Hexagonal TlBa2AsCl2 from first principles

This crystal was modelled from CsBa2AsCl2 (P-6m2; itself a randomly generated crystal) by replacing Cs by Tl.

How was it computed?
Structure relaxed by PBE in the program VASP. Also run on that structure: G0W0@PBE (ABINIT) and MS2 (GPAW). Relaxed separately: the machine-learned potential MACE-MPA-0.

Computing times, on virtual CPUs of a shared server
Method | k-points | One run
PBE (VASP) | 6×6×2 | not given
MS2 (GPAW) | 6×6×2 | 2.6 min on 2 CPUs
PBE0@PBE (GPAW) | 4×4×1 | 60 s on 2 CPUs
G0W0@PBE (ABINIT) | 3×3×1 | not given
MACE-MPA-0 | n/a | under 1 s on 1 CPU
One run is the wall time to compute the 6-atom cell from scratch, at fixed geometry with those k-points, plus any analysis of its bands, orbitals and charges, which differs between methods.

The G0W0@PBE k-mesh misses a band edge, which was reached by a step of 0.24 eV along the PBE bands. Spin-orbit coupling is left out of the properties listed below, though the crystal holds Tl.

Where are the atoms?
The crystal is hexagonal, P-6m2 (No. 187), with a = 4.604 Å, c = 12.135 Å. Its sites are Cl 2h (1/3, 2/3, 0.3348); As 1e (2/3, 1/3, 0); Tl 1b (0, 0, 1/2); Ba 2g (0, 0, 0.1546). Tl has 6 Cl at 3.33 Å.

What does the calculation predict?
Band gap (eV): PBE gives 0.40, G0W0@PBE gives 0.98, MS2 gives 0.44
Formation energy (eV/atom): PBE gives −1.402, MACE-MPA-0 gives −1.476
Volume per atom (Å³): PBE gives 37.12, MACE-MPA-0 gives 37.40
Bulk modulus (GPa): PBE gives 23
Harmonic-mean electron mass (m_e): PBE gives 0.301, MS2 gives 0.362
Shear modulus (GPa): PBE gives 9

In PBE the gap is direct; the valence edge is mainly As p and Ba d. The hybrid PBE0@PBE in the program GPAW disagrees on the band gap, giving 1.63 eV. Local-orbital LDA in the program SIESTA disagrees on the volume per atom, giving 33.07 Å³.

What is known of its stability?
At 0 K, PBE finds no imaginary vibration at the zone centre, though MACE-MPA-0 finds a vibration that is very soft or unstable.